Relaxed structures: P3121 BaZnO2(0001) on R-3m Al4C3(0001)

2 cells of BaZnO2(0001) on 6 of Al4C3(0001), with [11-20] along [10-10]; the film is strained by −1.6% and −1.6% in the plane and +1.8% along its normal. The learned potential PET-MAD placed the film on the substrate, for up to three pairs of terminations. DFT then relaxed up to 6 Å on each side of the interface, with the rest of the substrate held and the rest of the film rigid, and the same atoms of each slab alone.

The interface (72 Al, 18 Ba, 54 C, 36 O and 18 Zn atoms), relaxed in r2SCAN+rVV10:
198
Lattice="0 5.7685 0 -9.9913 0 0 0 0 57.6" pbc="T T F"
Al -6.662 1.918 6.782
Al -3.332 1.918 6.782
Al -0.002 1.918 6.782
Al -8.328 4.802 6.782
Al -4.997 4.802 6.782
Al -1.667 4.802 6.782
C -8.328 2.879 7.019
C -4.997 2.879 7.019
C -1.667 2.879 7.019
C -6.663 5.763 7.019
C -3.332 5.763 7.019
C -0.002 5.763 7.019
Al -8.324 2.881 8.96
Al -4.994 2.881 8.96
Al -1.663 2.881 8.96
Al -9.989 5.765 8.96
Al -6.659 5.765 8.96
Al -3.328 5.765 8.96
C -6.661 1.919 9.967
C -3.33 1.919 9.967
C 0 1.919 9.967
C -8.326 4.804 9.967
C -4.996 4.804 9.967
C -1.665 4.804 9.967
Al -8.325 0.957 10.948
Al -4.994 0.957 10.948
Al -1.664 0.957 10.948
Al -9.99 3.841 10.948
Al -6.66 3.841 10.948
Al -3.329 3.841 10.948
C -8.326 0.961 12.858
C -4.996 0.961 12.858
C -1.665 0.961 12.858
C -6.661 3.846 12.858
C -3.33 3.846 12.858
C 0 3.846 12.858
Al -6.661 1.923 13.195
Al -3.33 1.923 13.195
Al 0 1.923 13.195
Al -8.326 4.807 13.195
Al -4.996 4.807 13.195
Al -1.665 4.807 13.195
Al -8.326 0.961 15.014
Al -4.996 0.961 15.014
Al -1.665 0.961 15.014
Al -6.661 3.846 15.014
Al -3.33 3.846 15.014
Al 0 3.846 15.014
C -6.661 1.923 15.351
C -3.33 1.923 15.351
C 0 1.923 15.351
C -8.326 4.807 15.351
C -4.996 4.807 15.351
C -1.665 4.807 15.351
Al -6.661 1.923 17.263
Al -3.33 1.923 17.263
Al 0 1.923 17.263
Al -8.326 4.807 17.263
Al -4.996 4.807 17.263
Al -1.665 4.807 17.263
C -8.326 0.961 18.254
C -4.996 0.961 18.254
C -1.665 0.961 18.254
C -6.661 3.846 18.254
C -3.33 3.846 18.254
C 0 3.846 18.254
Al -6.661 0 19.245
Al -3.33 0 19.245
Al 0 0 19.245
Al -8.326 2.884 19.245
Al -4.996 2.884 19.245
Al -1.665 2.884 19.245
C -6.661 0 21.157
C -3.33 0 21.157
C 0 0 21.157
C -8.326 2.884 21.157
C -4.996 2.884 21.157
C -1.665 2.884 21.157
Al -8.326 0.961 21.495
Al -4.996 0.961 21.495
Al -1.665 0.961 21.495
Al -6.661 3.846 21.495
Al -3.33 3.846 21.495
Al 0 3.846 21.495
Al -6.661 0 23.313
Al -3.33 0 23.313
Al 0 0 23.313
Al -8.326 2.884 23.313
Al -4.996 2.884 23.313
Al -1.665 2.884 23.313
C -8.326 0.961 23.65
C -4.996 0.961 23.65
C -1.665 0.961 23.65
C -6.661 3.846 23.65
C -3.33 3.846 23.65
C 0 3.846 23.65
Al -8.311 0.98 25.555
Al -5.025 0.952 25.56
Al -1.64 0.973 25.564
Al -6.612 3.816 25.562
Al -3.362 3.861 25.572
Al -0.027 3.858 25.558
C -6.647 0.003 26.531
C -8.306 2.858 26.513
C -0.023 0.017 26.562
C -5.002 2.881 26.569
C -1.658 2.911 26.578
C -3.337 5.764 26.553
Al -3.351 1.881 27.507
Al -8.271 4.755 27.462
Al -1.725 4.837 27.546
Al -6.689 1.886 27.607
Al -9.917 1.986 27.554
Al -5.016 4.888 27.642
C -8.36 4.744 29.311
C -3.333 1.921 29.412
Al -9.911 0.006 29.46
C -9.97 1.929 29.504
C -6.65 1.894 29.521
Al -1.678 2.833 29.534
C -1.685 4.818 29.5
Al -4.966 2.9 29.577
C -5.027 4.829 29.586
Al -8.317 2.946 30.004
Al -6.816 5.666 29.962
Al -3.392 0.086 30.061
Zn -1.362 4.862 31.436
Zn -6.447 1.83 31.581
O -7.169 0.025 31.774
O -8.058 2.962 31.848
O -3 0.061 31.919
Ba -0.162 1.804 32.732
Ba -5.163 4.533 32.703
Zn -8.272 4.584 32.944
O -0.222 4.864 32.88
O -5.18 2.035 32.982
Zn -3.569 1.211 33.523
O -2.134 1.914 34.508
O -7.175 4.712 34.555
Ba -6.954 1.645 34.852
Ba -1.837 4.497 34.884
O -9.269 2.6 35.046
O -4.207 5.567 34.992
Zn -0.672 1.771 35.949
Zn -5.686 4.681 35.891
O -0.745 0.086 36.782
O -5.74 2.97 36.782
Ba -3.638 1.468 37.028
Ba -8.633 4.353 37.028
O -6.489 0.101 37.308
O -1.493 2.986 37.308
Zn -6.577 1.789 38.184
Zn -1.582 4.674 38.184
O -8.016 2.708 39.032
O -3.02 5.592 39.032
Ba -0.4 1.605 39.326
Ba -5.396 4.489 39.326
O -5.162 1.901 39.609
O -0.166 4.785 39.609
Zn -3.66 1.096 40.452
Zn -8.655 3.98 40.452
O -2.172 1.864 41.347
O -7.167 4.748 41.347
Ba -6.919 1.578 41.605
Ba -1.924 4.462 41.605
O -9.276 2.649 41.84
O -4.28 5.533 41.84
Zn -0.707 1.768 42.733
Zn -5.702 4.653 42.733
O -0.745 0.086 43.607
O -5.74 2.97 43.607
Ba -3.638 1.468 43.853
Ba -8.633 4.353 43.853
O -6.489 0.101 44.133
O -1.493 2.986 44.133
Zn -6.577 1.789 45.009
Zn -1.582 4.674 45.009
O -8.018 2.668 45.851
O -2.963 5.605 45.934
Ba -5.284 4.441 46.016
Ba -0.412 1.648 46.185
O -0.057 4.838 46.305
O -5.16 1.828 46.443
Zn -8.552 4.103 47.223
Zn -3.677 1.071 47.363
O -6.921 4.752 47.99
O -2.216 1.914 48.255
Ba -7.095 1.532 48.381
Ba -1.67 4.576 48.488
O -9.307 2.918 48.579
O -4.215 5.673 48.967
Zn -5.52 4.399 49.292
Zn -0.613 1.793 49.544
O -9.749 0.151 49.711
O -5.819 2.897 50.285
Ba -3.562 1.844 50.627
O -1.299 3.069 50.804
Ba -8.909 4.041 50.83

The strained slab of P3121 BaZnO2(0001) alone (18 Ba, 36 O and 18 Zn atoms), relaxed in r2SCAN+rVV10:
72
Lattice="0 5.7685 0 -9.9913 0 0 0 0 33.6" pbc="T T F"
O -7.932 3.543 7.244
O -3.393 0.314 7.278
Zn -6.837 2.085 7.431
Zn -1.876 5.282 7.46
O -7.873 0.654 7.988
Ba -0.022 2.06 8.045
Ba -5.594 4.837 7.974
O -0.468 4.705 8.33
O -5.251 2.294 8.452
Zn -8.5 4.719 8.696
Zn -3.712 1.335 9.042
O -2.148 1.856 9.971
O -7.253 4.68 10.187
O -4.326 5.625 10.399
Ba -7.021 1.655 10.464
O -9.355 2.694 10.469
Ba -1.982 4.443 10.505
Zn -0.678 1.739 11.379
Zn -5.687 4.671 11.379
O -0.732 0.095 12.307
O -5.728 2.98 12.307
Ba -3.625 1.478 12.553
Ba -8.621 4.362 12.553
O -6.476 0.111 12.833
O -1.48 2.995 12.833
Zn -6.565 1.799 13.709
Zn -1.569 4.683 13.709
O -8.003 2.717 14.556
O -3.008 5.601 14.556
Ba -0.388 1.614 14.85
Ba -5.383 4.498 14.85
O -5.149 1.91 15.134
O -0.153 4.794 15.134
Zn -3.647 1.105 15.977
Zn -8.643 3.989 15.977
O -2.159 1.873 16.872
O -7.155 4.757 16.872
Ba -6.907 1.587 17.129
Ba -1.911 4.471 17.129
O -9.264 2.658 17.364
O -4.268 5.542 17.364
Zn -0.694 1.778 18.258
Zn -5.69 4.662 18.258
O -0.732 0.095 19.131
O -5.728 2.98 19.131
Ba -3.625 1.478 19.378
Ba -8.621 4.362 19.378
O -6.476 0.111 19.657
O -1.48 2.995 19.657
Zn -6.565 1.799 20.533
Zn -1.569 4.683 20.533
O -8.006 2.677 21.375
Ba -5.272 4.45 21.54
O -2.951 5.614 21.458
Ba -0.399 1.658 21.71
O -0.045 4.847 21.83
O -5.147 1.837 21.968
Zn -8.539 4.112 22.748
Zn -3.665 1.081 22.887
O -6.909 4.761 23.515
O -2.204 1.923 23.78
Ba -7.082 1.541 23.905
Ba -1.658 4.585 24.012
O -9.294 2.927 24.103
O -4.202 5.682 24.491
Zn -5.508 4.408 24.816
Zn -0.6 1.802 25.069
O -9.736 0.16 25.235
O -5.806 2.906 25.81
Ba -3.55 1.854 26.151
O -1.287 3.078 26.329
Ba -8.896 4.05 26.354

The interface (72 Al, 18 Ba, 54 C, 36 O and 18 Zn atoms), relaxed in r2SCAN+rVV10:
198
Lattice="0 5.7685 0 -9.9913 0 0 0 0 57.6" pbc="T T F"
Al -6.662 1.918 6.779
Al -3.332 1.918 6.779
Al -0.002 1.918 6.779
Al -8.328 4.802 6.779
Al -4.997 4.802 6.779
Al -1.667 4.802 6.779
C -8.328 2.879 7.016
C -4.997 2.879 7.016
C -1.667 2.879 7.016
C -6.663 5.763 7.016
C -3.332 5.763 7.016
C -0.002 5.763 7.016
Al -8.324 2.881 8.958
Al -4.994 2.881 8.958
Al -1.663 2.881 8.958
Al -9.989 5.765 8.958
Al -6.659 5.765 8.958
Al -3.328 5.765 8.958
C -6.661 1.919 9.965
C -3.33 1.919 9.965
C 0 1.919 9.965
C -8.326 4.804 9.965
C -4.996 4.804 9.965
C -1.665 4.804 9.965
Al -8.325 0.957 10.946
Al -4.994 0.957 10.946
Al -1.664 0.957 10.946
Al -9.99 3.841 10.946
Al -6.66 3.841 10.946
Al -3.329 3.841 10.946
C -8.326 0.961 12.855
C -4.996 0.961 12.855
C -1.665 0.961 12.855
C -6.661 3.846 12.855
C -3.33 3.846 12.855
C 0 3.846 12.855
Al -6.661 1.923 13.193
Al -3.33 1.923 13.193
Al 0 1.923 13.193
Al -8.326 4.807 13.193
Al -4.996 4.807 13.193
Al -1.665 4.807 13.193
Al -8.326 0.961 15.011
Al -4.996 0.961 15.011
Al -1.665 0.961 15.011
Al -6.661 3.846 15.011
Al -3.33 3.846 15.011
Al 0 3.846 15.011
C -6.661 1.923 15.348
C -3.33 1.923 15.348
C 0 1.923 15.348
C -8.326 4.807 15.348
C -4.996 4.807 15.348
C -1.665 4.807 15.348
Al -6.661 1.923 17.261
Al -3.33 1.923 17.261
Al 0 1.923 17.261
Al -8.326 4.807 17.261
Al -4.996 4.807 17.261
Al -1.665 4.807 17.261
C -8.326 0.961 18.252
C -4.996 0.961 18.252
C -1.665 0.961 18.252
C -6.661 3.846 18.252
C -3.33 3.846 18.252
C 0 3.846 18.252
Al -6.661 0 19.243
Al -3.33 0 19.243
Al 0 0 19.243
Al -8.326 2.884 19.243
Al -4.996 2.884 19.243
Al -1.665 2.884 19.243
C -6.661 0 21.155
C -3.33 0 21.155
C 0 0 21.155
C -8.326 2.884 21.155
C -4.996 2.884 21.155
C -1.665 2.884 21.155
Al -8.326 0.961 21.492
Al -4.996 0.961 21.492
Al -1.665 0.961 21.492
Al -6.661 3.846 21.492
Al -3.33 3.846 21.492
Al 0 3.846 21.492
Al -6.661 0 23.311
Al -3.33 0 23.311
Al 0 0 23.311
Al -8.326 2.884 23.311
Al -4.996 2.884 23.311
Al -1.665 2.884 23.311
C -8.326 0.961 23.648
C -4.996 0.961 23.648
C -1.665 0.961 23.648
C -6.661 3.846 23.648
C -3.33 3.846 23.648
C 0 3.846 23.648
Al -8.341 0.962 25.557
Al -4.973 0.988 25.564
Al -1.673 0.953 25.562
Al -9.942 3.826 25.565
Al -6.712 3.841 25.566
Al -3.331 3.88 25.557
C -6.682 0.009 26.529
C -4.999 2.895 26.54
C -1.649 2.874 26.503
C -9.983 5.759 26.531
C -3.339 0.022 26.594
C -8.323 2.88 26.592
Al -6.653 1.861 27.537
Al -3.267 2.056 27.54
Al -1.55 4.714 27.536
Al -5.101 4.795 27.504
Al -0.07 1.86 27.582
Al -8.337 4.97 27.641
Al -3.312 0.028 29.227
Al -8.336 2.956 29.391
C -1.726 4.733 29.416
C -4.972 4.785 29.421
C -9.953 1.882 29.488
C -6.685 1.904 29.478
C -3.304 1.937 29.48
Al -5.011 2.846 29.556
C -8.332 4.87 29.585
Al -1.582 2.84 30.044
Al -6.574 5.74 30.027
Al -0.147 5.697 30.026
O -0.423 0.004 31.862
Ba -3.408 4.655 31.925
O -6.301 0.118 31.956
Ba -8.495 1.619 32.026
O -1.541 2.949 31.95
Zn -1.462 1.317 32.879
Zn -6.627 4.474 33.058
O -2.867 0.511 33.931
O -7.804 3.37 33.914
Ba -0.314 4.352 33.969
Ba -5.217 1.548 34.103
O -5.014 4.139 34.234
O -0.039 1.335 34.407
Zn -3.528 4.888 35.223
Zn -8.538 2.042 35.312
O -6.985 1.241 36.062
O -2.046 4.096 36.108
Ba -1.782 1.499 36.361
Ba -6.756 4.411 36.407
O -4.206 0.399 36.599
O -9.097 3.348 36.702
Zn -5.59 1.336 37.511
Zn -0.594 4.22 37.511
O -0.632 0.134 38.385
O -5.628 3.018 38.385
Ba -8.521 1.636 38.631
Ba -3.525 4.52 38.631
O -6.376 0.119 38.911
O -1.381 3.003 38.911
Zn -1.469 1.315 39.786
Zn -6.465 4.199 39.786
O -2.908 0.396 40.634
O -7.903 3.28 40.634
Ba -5.283 1.499 40.928
Ba -0.288 4.384 40.928
O -0.054 1.203 41.212
O -5.049 4.088 41.212
Zn -8.543 2.008 42.055
Zn -3.547 4.893 42.055
O -7.055 1.24 42.95
O -2.06 4.125 42.95
Ba -1.812 1.526 43.207
Ba -6.807 4.411 43.207
O -4.168 0.455 43.442
O -9.164 3.34 43.442
Zn -5.59 1.336 44.336
Zn -0.594 4.22 44.336
O -0.632 0.134 45.209
O -5.628 3.018 45.209
Ba -8.521 1.636 45.456
Ba -3.525 4.52 45.456
O -6.376 0.119 45.735
O -1.381 3.003 45.735
Zn -1.448 1.364 46.673
Zn -6.429 4.202 46.672
Ba -0.151 4.431 47.546
O -2.783 0.423 47.554
Ba -5.102 1.458 47.583
O -7.798 3.246 47.632
O -4.865 4.186 47.857
O -9.977 1.248 48.073
Zn -8.412 1.778 48.993
Zn -3.638 4.146 49.359
O -6.887 0.792 49.573
O -1.683 4.14 49.721
Ba -2.13 1.032 50.005
O -4.263 2.45 50.078
Ba -6.53 4.025 50.075
Zn -5.309 1.009 50.598
Zn -0.265 3.563 50.571
O -8.722 2.799 50.742
O -4.196 5.334 50.798

The strained slab of P3121 BaZnO2(0001) alone (18 Ba, 36 O and 18 Zn atoms), relaxed in r2SCAN+rVV10:
72
Lattice="0 5.7685 0 -9.9913 0 0 0 0 33.6" pbc="T T F"
O -0.861 0.066 7.275
Ba -3.273 4.869 7.277
Ba -8.613 1.285 7.462
O -6.322 0.229 7.762
O -2.414 2.999 8.393
Zn -1.563 1.351 8.537
Zn -6.648 4.491 8.748
O -7.949 3.221 9.11
O -2.858 0.222 9.498
Ba -0.494 4.323 9.602
Ba -5.081 1.593 9.713
O -9.95 1.21 9.828
O -5.239 4.151 10.055
Zn -8.492 2.056 10.723
Zn -3.608 4.783 10.835
O -7.01 1.297 11.641
O -2.118 4.056 11.774
Ba -1.764 1.478 11.898
O -9.193 3.312 12.135
Ba -6.854 4.447 12.057
O -4.159 0.454 12.2
Zn -5.592 1.344 13.071
Zn -0.597 4.228 13.071
O -0.635 0.142 13.945
O -5.63 3.027 13.945
Ba -8.523 1.644 14.191
Ba -3.528 4.529 14.191
O -6.378 0.127 14.471
O -1.383 3.011 14.471
Zn -1.472 1.323 15.347
Zn -6.467 4.207 15.347
O -2.91 0.405 16.194
O -7.906 3.289 16.194
Ba -5.285 1.508 16.488
Ba -0.29 4.392 16.488
O -0.056 1.212 16.772
O -5.051 4.096 16.772
Zn -8.545 2.017 17.615
Zn -3.55 4.901 17.615
O -7.057 1.249 18.51
O -2.062 4.133 18.51
Ba -1.814 1.535 18.767
Ba -6.809 4.419 18.767
O -4.17 0.464 19.002
O -9.166 3.348 19.002
Zn -5.592 1.344 19.896
Zn -0.597 4.228 19.896
O -0.635 0.142 20.769
O -5.63 3.027 20.769
Ba -8.523 1.644 21.016
Ba -3.528 4.529 21.016
O -6.378 0.127 21.295
O -1.383 3.011 21.295
Zn -1.45 1.373 22.233
Zn -6.431 4.21 22.232
O -2.785 0.432 23.114
Ba -5.104 1.467 23.143
Ba -0.153 4.44 23.106
O -7.801 3.254 23.192
O -4.868 4.195 23.417
O -9.98 1.257 23.633
Zn -8.414 1.786 24.553
Zn -3.64 4.154 24.919
O -6.889 0.801 25.133
O -1.685 4.149 25.282
Ba -2.132 1.04 25.565
O -4.266 2.458 25.638
Ba -6.533 4.034 25.635
Zn -0.267 3.572 26.131
Zn -5.311 1.018 26.158
O -8.724 2.807 26.302
O -4.198 5.343 26.358

The interface (72 Al, 18 Ba, 54 C, 36 O and 18 Zn atoms), relaxed in r2SCAN+rVV10:
198
Lattice="0 5.7685 0 -9.9913 0 0 0 0 60.48" pbc="T T F"
Al -6.662 1.918 7.594
Al -3.332 1.918 7.594
Al -0.002 1.918 7.594
Al -8.328 4.802 7.594
Al -4.997 4.802 7.594
Al -1.667 4.802 7.594
C -8.328 2.879 7.83
C -4.997 2.879 7.83
C -1.667 2.879 7.83
C -6.663 5.763 7.83
C -3.332 5.763 7.83
C -0.002 5.763 7.83
Al -8.324 2.881 9.772
Al -4.994 2.881 9.772
Al -1.663 2.881 9.772
Al -9.989 5.765 9.772
Al -6.659 5.765 9.772
Al -3.328 5.765 9.772
C -6.661 1.919 10.779
C -3.33 1.919 10.779
C 0 1.919 10.779
C -8.326 4.804 10.779
C -4.996 4.804 10.779
C -1.665 4.804 10.779
Al -8.325 0.957 11.76
Al -4.994 0.957 11.76
Al -1.664 0.957 11.76
Al -9.99 3.841 11.76
Al -6.66 3.841 11.76
Al -3.329 3.841 11.76
C -8.326 0.961 13.669
C -4.996 0.961 13.669
C -1.665 0.961 13.669
C -6.661 3.846 13.669
C -3.33 3.846 13.669
C 0 3.846 13.669
Al -6.661 1.923 14.007
Al -3.33 1.923 14.007
Al 0 1.923 14.007
Al -8.326 4.807 14.007
Al -4.996 4.807 14.007
Al -1.665 4.807 14.007
Al -8.326 0.961 15.825
Al -4.996 0.961 15.825
Al -1.665 0.961 15.825
Al -6.661 3.846 15.825
Al -3.33 3.846 15.825
Al 0 3.846 15.825
C -6.661 1.923 16.162
C -3.33 1.923 16.162
C 0 1.923 16.162
C -8.326 4.807 16.162
C -4.996 4.807 16.162
C -1.665 4.807 16.162
Al -6.661 1.923 18.075
Al -3.33 1.923 18.075
Al 0 1.923 18.075
Al -8.326 4.807 18.075
Al -4.996 4.807 18.075
Al -1.665 4.807 18.075
C -8.326 0.961 19.066
C -4.996 0.961 19.066
C -1.665 0.961 19.066
C -6.661 3.846 19.066
C -3.33 3.846 19.066
C 0 3.846 19.066
Al -6.661 0 20.057
Al -3.33 0 20.057
Al 0 0 20.057
Al -8.326 2.884 20.057
Al -4.996 2.884 20.057
Al -1.665 2.884 20.057
C -6.661 0 21.969
C -3.33 0 21.969
C 0 0 21.969
C -8.326 2.884 21.969
C -4.996 2.884 21.969
C -1.665 2.884 21.969
Al -8.326 0.961 22.306
Al -4.996 0.961 22.306
Al -1.665 0.961 22.306
Al -6.661 3.846 22.306
Al -3.33 3.846 22.306
Al 0 3.846 22.306
Al -6.661 0 24.125
Al -3.33 0 24.125
Al 0 0 24.125
Al -8.326 2.884 24.125
Al -4.996 2.884 24.125
Al -1.665 2.884 24.125
C -8.326 0.961 24.462
C -4.996 0.961 24.462
C -1.665 0.961 24.462
C -6.661 3.846 24.462
C -3.33 3.846 24.462
C 0 3.846 24.462
Al -5.019 0.944 26.375
Al -8.31 0.958 26.376
Al -1.655 1 26.374
Al -9.981 3.822 26.378
Al -6.681 3.826 26.372
Al -3.332 3.889 26.376
C -9.973 0.016 27.345
C -5.022 2.887 27.339
C -3.34 0.013 27.377
C -8.324 2.871 27.376
C -1.654 2.905 27.383
C -6.668 5.76 27.366
Al -3.395 1.978 28.309
Al -1.59 4.883 28.326
Al -9.932 1.866 28.404
Al -6.635 1.924 28.417
Al -5.08 4.736 28.372
Al -8.346 4.813 28.385
C -3.317 1.932 30.218
Al -1.656 2.962 30.236
Al -3.374 5.747 30.202
C -8.324 4.796 30.301
C -5.016 4.773 30.307
C -1.656 4.875 30.254
C -6.653 1.907 30.355
C -0.014 1.926 30.36
Al -8.315 2.886 30.534
Al -6.671 5.748 30.535
Al -4.976 2.859 30.861
Al -9.943 5.743 30.857
O -4.761 2.707 32.69
O -0.05 5.762 32.721
Ba -2.274 1.305 32.751
Zn -5.468 1.317 33.574
Zn -0.205 4.191 33.657
O -1.582 3.161 34.411
O -6.493 0.223 34.551
Ba -8.851 1.288 34.617
Ba -4.093 4.184 34.677
O -3.741 1.001 34.954
O -8.813 3.851 34.994
Zn -2.247 1.811 35.843
Zn -7.263 4.602 35.762
O -0.71 1.026 36.636
O -5.776 3.838 36.686
Ba -5.506 1.246 36.976
Ba -0.512 4.184 36.984
O -7.885 0.158 37.193
O -2.888 3.091 37.212
Zn -9.286 1.105 38.065
Zn -4.324 3.972 38.088
O -9.356 2.782 38.958
O -4.361 5.666 38.958
Ba -2.258 1.4 39.204
Ba -7.254 4.284 39.204
O -5.109 2.767 39.484
O -0.113 5.651 39.484
Zn -5.198 1.079 40.36
Zn -0.202 3.963 40.36
O -6.636 0.16 41.208
O -1.641 3.045 41.208
Ba -9.012 1.264 41.502
Ba -4.016 4.148 41.502
O -3.782 0.968 41.786
O -8.778 3.852 41.786
Zn -2.28 1.772 42.628
Zn -7.276 4.657 42.628
O -0.792 1.004 43.523
O -5.788 3.889 43.523
Ba -5.54 1.291 43.781
Ba -0.544 4.175 43.781
O -7.896 0.219 44.016
O -2.901 3.104 44.016
Zn -9.318 1.1 44.909
Zn -4.323 3.984 44.909
O -9.356 2.782 45.783
O -4.361 5.666 45.783
Ba -2.258 1.4 46.029
Ba -7.254 4.284 46.029
O -5.109 2.767 46.309
O -0.113 5.651 46.309
Zn -5.198 1.079 47.185
Zn -0.202 3.963 47.185
O -1.679 3.112 47.993
O -6.551 0.115 48.112
Ba -8.902 1.281 48.214
Ba -4.048 4.141 48.313
O -3.694 0.969 48.568
O -8.77 3.898 48.581
Zn -2.212 1.808 49.45
Zn -7.286 4.612 49.532
O -0.626 1.083 50.191
O -5.874 3.767 50.467
Ba -5.385 1.279 50.593
Ba -0.573 4.259 50.609
O -2.99 3.169 50.702
O -7.932 0.172 50.93
Zn -9.161 1.508 51.402
Zn -4.097 4.245 51.625
O -9.008 3.073 52.275
O -4.852 5.535 52.59
Ba -7.147 4.529 52.866

The strained slab of P3121 BaZnO2(0001) alone (18 Ba, 36 O and 18 Zn atoms), relaxed in r2SCAN+rVV10:
72
Lattice="0 5.7685 0 -9.9913 0 0 0 0 33.6" pbc="T T F"
Ba -2.369 1.692 6.546
O -4.662 2.695 6.841
O -0.507 0.244 7.157
Zn -5.41 1.396 7.807
Zn -0.367 4.432 8.013
O -1.601 3.101 8.479
O -6.534 0.335 8.728
Ba -8.944 1.418 8.832
Ba -4.102 4.208 8.856
O -3.666 0.953 8.975
O -8.91 4.008 9.237
Zn -2.228 1.777 9.899
Zn -7.303 4.721 9.954
O -0.742 1.072 10.856
O -5.824 3.888 10.855
Ba -5.471 1.294 11.121
Ba -0.594 4.217 11.228
O -2.96 3.073 11.306
O -7.844 0.257 11.413
Zn -9.288 1.143 12.244
Zn -4.343 4.007 12.24
O -9.366 2.818 13.125
O -4.37 5.702 13.125
Ba -2.268 1.436 13.372
Ba -7.264 4.32 13.372
O -5.119 2.803 13.651
O -0.123 5.687 13.651
Zn -5.207 1.115 14.527
Zn -0.212 3.999 14.527
O -6.646 0.197 15.375
O -1.65 3.081 15.375
Ba -9.021 1.3 15.669
Ba -4.026 4.184 15.669
O -3.792 1.004 15.953
O -8.787 3.888 15.953
Zn -2.29 1.809 16.795
Zn -7.286 4.693 16.795
O -0.802 1.041 17.69
O -5.798 3.925 17.69
Ba -5.55 1.327 17.948
Ba -0.554 4.211 17.948
O -7.906 0.256 18.183
O -2.911 3.14 18.183
Zn -9.328 1.136 19.076
Zn -4.332 4.02 19.076
O -9.366 2.818 19.95
O -4.37 5.702 19.95
Ba -2.268 1.436 20.196
Ba -7.264 4.32 20.196
O -5.119 2.803 20.476
O -0.123 5.687 20.476
Zn -5.207 1.115 21.352
Zn -0.212 3.999 21.352
O -1.689 3.148 22.16
O -6.561 0.151 22.279
Ba -8.911 1.317 22.381
Ba -4.058 4.177 22.48
O -3.704 1.005 22.736
O -8.779 3.935 22.748
Zn -2.222 1.844 23.618
Zn -7.296 4.649 23.699
O -0.635 1.119 24.358
O -5.884 3.803 24.634
Ba -5.395 1.315 24.76
Ba -0.582 4.295 24.776
O -3 3.205 24.869
O -7.942 0.209 25.097
Zn -9.171 1.544 25.57
Zn -4.107 4.282 25.792
O -9.018 3.11 26.442
O -4.862 5.571 26.757
Ba -7.157 4.565 27.033
